Relaxed structures: La2Y2Sn2O

In La2Y2Sn2O, a fraction x of the Sn atoms was replaced by Ge. Every composition used one cell of 14 atoms with 4 of these sites, and the atoms and the lattice relaxed.

La2Y2Sn2O (I4/mmm), relaxed in PBEsol (VASP):
{"group": "I4/mmm", "cell": {"a": 4.636, "c": 16.888}, "sites": [["La", "4e", 0, 0, 0.1719], ["O", "2a", 0, 0, 0], ["Sn", "4e", 0, 0, 0.3674], ["Y", "4c", 0, 0.5, 0]]}

La4Y4Sn3GeO2 (Amm2), relaxed in PBEsol (VASP):
{"group": "Amm2", "cell": {"a": 6.517, "b": 6.518, "c": 16.716}, "sites": [["Ge", "2a", 0, 0, 0.3725], ["La", "2a", 0, 0, 0.1796], ["La", "2a", 0, 0, 0.8292], ["La", "2b", 0.5, 0, 0.3288], ["La", "2b", 0.5, 0, 0.671], ["O", "2a", 0, 0, 0.9974], ["O", "2b", 0.5, 0, 0.4978], ["Sn", "2a", 0, 0, 0.6336], ["Sn", "2b", 0.5, 0, 0.1318], ["Sn", "2b", 0.5, 0, 0.8663], ["Y", "8f", 0.2474, 0.248, 0.498]]}

La2Y2SnGeO (Cmcm), relaxed in PBEsol (VASP):
{"group": "Cmcm", "cell": {"a": 6.477, "b": 16.518, "c": 6.484}, "sites": [["Ge", "4c", 0, 0.1224, 0.25], ["La", "4c", 0, 0.0725, 0.75], ["La", "4c", 0, 0.4198, 0.75], ["O", "4c", 0, 0.2492, 0.75], ["Sn", "4c", 0, 0.3846, 0.25], ["Y", "8d", 0.25, 0.25, 0]]}

La4Y4SnGe3O2 (Amm2), relaxed in PBEsol (VASP):
{"group": "Amm2", "cell": {"a": 6.438, "b": 6.439, "c": 16.321}, "sites": [["Ge", "2a", 0, 0, 0.37], ["Ge", "2a", 0, 0, 0.6291], ["Ge", "2b", 0.5, 0, 0.8715], ["La", "2a", 0, 0, 0.1765], ["La", "2a", 0, 0, 0.8237], ["La", "2b", 0.5, 0, 0.3304], ["La", "2b", 0.5, 0, 0.6766], ["O", "2a", 0, 0, 0.9978], ["O", "2b", 0.5, 0, 0.4997], ["Sn", "2b", 0.5, 0, 0.1335], ["Y", "8f", 0.2474, 0.2479, 0.4978]]}
